Relaxed surfaces of NiSiMg (P4/nmm)

Miller indices refer to the conventional cell with roughly a = 3.8 Å, c = 6.0 Å. A slab's termination, or an adsorbate's site, needn't be the most stable one. Unless it was free, the lattice is the bulk crystal's, which may come from another functional.

A (001) slab (6 Mg, 6 Ni and 6 Si atoms), relaxed in r2SCAN:
18
Lattice="3.8539 0 0 0 3.8539 0 0 0 30.2664" pbc="T T F"
Mg 2.89 2.89 7.292
Si 0.963 0.963 7.862
Ni 2.89 0.963 9.148
Ni 0.963 2.89 9.148
Si 2.89 2.89 10.405
Mg 0.963 0.963 11.101
Mg 2.89 2.89 13.179
Si 0.963 0.963 13.855
Ni 2.89 0.963 15.133
Ni 0.963 2.89 15.133
Si 2.89 2.89 16.411
Mg 0.963 0.963 17.087
Mg 2.89 2.89 19.166
Si 0.963 0.963 19.861
Ni 2.89 0.963 21.118
Ni 0.963 2.89 21.118
Si 2.89 2.89 22.404
Mg 0.963 0.963 22.974
